Relaxed crystal structures

Hf2N (R-3m), relaxed in r2SCAN:
{"group": "R-3m", "cell": {"a": 3.215, "c": 15.573}, "sites": [["Hf", "6c", 0, 0, 0.2532], ["N", "3a", 0, 0, 0]]}

Nb2C (R-3m), relaxed in r2SCAN:
{"group": "R-3m", "cell": {"a": 3.147, "c": 14.928}, "sites": [["Nb", "6c", 0, 0, 0.2523], ["C", "3a", 0, 0, 0]]}

CrB2 (R-3m), relaxed in r2SCAN:
{"group": "R-3m", "cell": {"a": 2.844, "c": 10.771}, "sites": [["Cr", "3a", 0, 0, 0], ["B", "6c", 0, 0, 0.1968]]}

MoB2 (R-3m), relaxed in r2SCAN:
{"group": "R-3m", "cell": {"a": 2.927, "c": 11.57}, "sites": [["Mo", "3a", 0, 0, 0], ["B", "6c", 0, 0, 0.1946]]}
